Relaxed surfaces of TaRuB (Pmma)

Miller indices refer to the conventional cell with roughly a = 10.8 Å, b = 3.1 Å, c = 6.3 Å. A slab's termination, or an adsorbate's site, needn't be the most stable one. Unless it was free, the lattice is the bulk crystal's, which may come from another functional.

A (001) slab (12 B, 12 Ru and 12 Ta atoms), relaxed in RPBE:
36
Lattice="3.225 0 0 0 10.8999 0 0 0 28.2801" pbc="T T F"
B 0 2.725 7.714
Ru 1.612 1.346 8.319
Ru 1.612 4.104 8.319
Ta 0 5.972 9.551
Ta 0 10.378 9.551
Ru 1.612 8.175 9.718
Ta 0 2.725 10.071
B 1.612 0.9 10.628
B 1.612 4.55 10.628
B 1.612 6.344 11.287
B 1.612 10.006 11.287
Ta 0 8.175 11.825
Ru 1.612 2.725 12.262
Ta 0 0.482 12.38
Ta 0 4.968 12.38
Ru 1.612 6.814 13.654
Ru 1.612 9.536 13.654
B 0 2.725 13.84
B 0 8.175 14.44
Ru 1.612 1.364 14.626
Ru 1.612 4.086 14.626
Ta 0 5.932 15.9
Ta 0 10.418 15.9
Ru 1.612 8.175 16.018
Ta 0 2.725 16.455
B 1.612 0.894 16.993
B 1.612 4.556 16.993
B 1.612 6.35 17.652
B 1.612 10 17.652
Ta 0 8.175 18.209
Ru 1.612 2.725 18.562
Ta 0 0.522 18.729
Ta 0 4.928 18.729
Ru 1.612 6.796 19.961
Ru 1.612 9.554 19.961
B 0 8.175 20.566

A (001) slab with CO added as an adsorbate (24 B, 1 C, 1 O, 24 Ru and 24 Ta atoms), relaxed in RPBE with the first 36 atoms held:
74
Lattice="6.4499 0 0 0 10.8999 0 0 0 28.2801" pbc="T T F"
B 0 2.725 6.464
B 3.225 2.725 6.464
Ru 1.612 1.346 7.069
Ru 4.837 1.346 7.069
Ru 1.612 4.104 7.069
Ru 4.837 4.104 7.069
Ta 0 5.972 8.301
Ta 3.225 5.972 8.301
Ta 0 10.378 8.301
Ta 3.225 10.378 8.301
Ru 1.612 8.175 8.468
Ru 4.837 8.175 8.468
Ta 0 2.725 8.821
Ta 3.225 2.725 8.821
B 1.612 0.9 9.378
B 4.837 0.9 9.378
B 1.612 4.55 9.378
B 4.837 4.55 9.378
B 1.612 6.344 10.037
B 4.837 6.344 10.037
B 1.612 10.006 10.037
B 4.837 10.006 10.037
Ta 0 8.175 10.575
Ta 3.225 8.175 10.575
Ru 1.612 2.725 11.012
Ru 4.837 2.725 11.012
Ta 0 0.482 11.13
Ta 3.225 0.482 11.13
Ta 0 4.968 11.13
Ta 3.225 4.968 11.13
Ru 1.612 6.814 12.404
Ru 4.837 6.814 12.404
Ru 1.612 9.536 12.404
Ru 4.837 9.536 12.404
B 0 2.725 12.59
B 3.225 2.725 12.59
B 0 8.18 13.19
B 3.225 8.18 13.19
Ru 1.612 1.361 13.378
Ru 4.837 1.361 13.382
Ru 1.612 4.085 13.372
Ru 4.837 4.089 13.379
Ta 0.001 5.934 14.645
Ta 3.224 5.934 14.645
Ta 3.229 10.415 14.66
Ta 6.446 10.415 14.66
Ru 1.612 8.175 14.761
Ru 4.837 8.171 14.769
Ta 0.003 2.721 15.203
Ta 3.222 2.721 15.203
B 1.612 4.568 15.732
B 4.837 4.551 15.744
B 1.612 0.876 15.764
B 4.837 0.885 15.769
B 1.612 6.349 16.389
B 4.837 6.362 16.409
B 1.612 9.963 16.414
B 4.837 10.012 16.418
Ta 0 8.183 16.963
Ta 3.225 8.183 16.963
Ru 1.612 2.722 17.298
Ru 4.837 2.729 17.31
Ta 0.013 0.521 17.503
Ta 3.212 0.521 17.503
Ta 0.003 4.93 17.467
Ta 3.222 4.93 17.467
Ru 4.837 6.743 18.697
Ru 1.612 6.874 18.7
Ru 4.837 9.485 18.742
Ru 1.612 9.669 18.897
B 0.007 8.177 19.33
B 3.218 8.177 19.33
C 1.612 10.659 20.521
O 1.612 0.34 21.528

A (001) slab with CO added as an adsorbate (24 B, 1 C, 1 O, 24 Ru and 24 Ta atoms), relaxed in RPBE with the first 36 atoms held:
74
Lattice="6.4499 0 0 0 10.8999 0 0 0 28.2801" pbc="T T F"
B 0 2.725 6.464
B 3.225 2.725 6.464
Ru 1.612 1.346 7.069
Ru 4.837 1.346 7.069
Ru 1.612 4.104 7.069
Ru 4.837 4.104 7.069
Ta 0 5.972 8.301
Ta 3.225 5.972 8.301
Ta 0 10.378 8.301
Ta 3.225 10.378 8.301
Ru 1.612 8.175 8.468
Ru 4.837 8.175 8.468
Ta 0 2.725 8.821
Ta 3.225 2.725 8.821
B 1.612 0.9 9.378
B 4.837 0.9 9.378
B 1.612 4.55 9.378
B 4.837 4.55 9.378
B 1.612 6.344 10.037
B 4.837 6.344 10.037
B 1.612 10.006 10.037
B 4.837 10.006 10.037
Ta 0 8.175 10.575
Ta 3.225 8.175 10.575
Ru 1.612 2.725 11.012
Ru 4.837 2.725 11.012
Ta 0 0.482 11.13
Ta 3.225 0.482 11.13
Ta 0 4.968 11.13
Ta 3.225 4.968 11.13
Ru 1.612 6.814 12.404
Ru 4.837 6.814 12.404
Ru 1.612 9.536 12.404
Ru 4.837 9.536 12.404
B 0 2.725 12.59
B 3.225 2.725 12.59
B 0 8.175 13.193
B 3.225 8.175 13.191
Ru 1.612 1.362 13.378
Ru 4.838 1.366 13.375
Ru 1.612 4.088 13.378
Ru 4.838 4.084 13.375
Ta 0.002 5.926 14.648
Ta 3.222 5.926 14.648
Ta 0.002 10.423 14.648
Ta 3.222 10.424 14.648
Ru 1.614 8.175 14.768
Ru 4.836 8.175 14.773
Ta 3.237 2.725 15.199
Ta 6.438 2.725 15.2
B 4.838 0.887 15.748
B 4.838 4.562 15.748
B 1.612 0.936 15.756
B 1.612 4.513 15.756
B 1.612 6.344 16.403
B 4.837 6.351 16.396
B 1.612 10.006 16.403
B 4.837 9.998 16.395
Ta 0.002 8.174 16.957
Ta 3.223 8.175 16.958
Ru 4.838 2.725 17.295
Ta 3.238 0.496 17.48
Ta 6.436 0.496 17.48
Ru 1.614 2.724 17.454
Ta 3.238 4.953 17.48
Ta 6.436 4.953 17.48
Ru 1.612 6.799 18.692
Ru 4.837 6.799 18.712
Ru 1.611 9.55 18.692
Ru 4.838 9.551 18.712
B 3.229 8.175 19.307
B 6.446 8.175 19.308
C 1.623 2.724 19.362
O 1.63 2.726 20.528

A (001) slab (24 B, 24 Ru and 24 Ta atoms), relaxed in RPBE with the first 36 atoms held:
72
Lattice="6.4499 0 0 0 10.8999 0 0 0 28.2801" pbc="T T F"
B 0 2.725 6.464
B 3.225 2.725 6.464
Ru 1.612 1.346 7.069
Ru 4.837 1.346 7.069
Ru 1.612 4.104 7.069
Ru 4.837 4.104 7.069
Ta 0 5.972 8.301
Ta 3.225 5.972 8.301
Ta 0 10.378 8.301
Ta 3.225 10.378 8.301
Ru 1.612 8.175 8.468
Ru 4.837 8.175 8.468
Ta 0 2.725 8.821
Ta 3.225 2.725 8.821
B 1.612 0.9 9.378
B 4.837 0.9 9.378
B 1.612 4.55 9.378
B 4.837 4.55 9.378
B 1.612 6.344 10.037
B 4.837 6.344 10.037
B 1.612 10.006 10.037
B 4.837 10.006 10.037
Ta 0 8.175 10.575
Ta 3.225 8.175 10.575
Ru 1.612 2.725 11.012
Ru 4.837 2.725 11.012
Ta 0 0.482 11.13
Ta 3.225 0.482 11.13
Ta 0 4.968 11.13
Ta 3.225 4.968 11.13
Ru 1.612 6.814 12.404
Ru 4.837 6.814 12.404
Ru 1.612 9.536 12.404
Ru 4.837 9.536 12.404
B 0 2.725 12.59
B 3.225 2.725 12.59
B 0 8.175 13.191
B 3.225 8.175 13.191
Ru 1.612 1.363 13.378
Ru 4.837 1.364 13.376
Ru 1.612 4.086 13.377
Ru 4.837 4.087 13.378
Ta 0.001 5.932 14.647
Ta 3.224 5.932 14.647
Ta 3.226 10.417 14.646
Ta 6.449 10.417 14.646
Ru 1.612 8.174 14.771
Ru 4.837 8.176 14.771
Ta 0 2.725 15.206
Ta 3.225 2.725 15.206
B 1.612 0.892 15.745
B 4.837 0.89 15.744
B 1.612 4.559 15.743
B 4.837 4.557 15.746
B 1.612 6.346 16.401
B 4.837 6.349 16.401
B 1.612 10 16.401
B 4.837 10.005 16.401
Ta 0 8.175 16.963
Ta 3.225 8.175 16.963
Ru 1.612 2.726 17.311
Ru 4.837 2.722 17.312
Ta 0 0.519 17.474
Ta 3.225 0.519 17.474
Ta 0 4.931 17.475
Ta 3.225 4.931 17.475
Ru 1.612 6.833 18.724
Ru 4.837 6.763 18.698
Ru 4.837 9.516 18.726
Ru 1.612 9.586 18.7
B 3.226 8.175 19.318
B 6.449 8.175 19.318
